Relaxed crystal structures

Sr4N2BrF (R-3m), relaxed in r2SCAN:
{"group": "R-3m", "cell": {"a": 3.856, "c": 40.271}, "sites": [["Sr", "6c", 0, 0, 0.1254], ["Sr", "6c", 0, 0, 0.3918], ["N", "6c", 0, 0, 0.2415], ["Br", "3a", 0, 0, 0], ["F", "3b", 0, 0, 0.5]]}
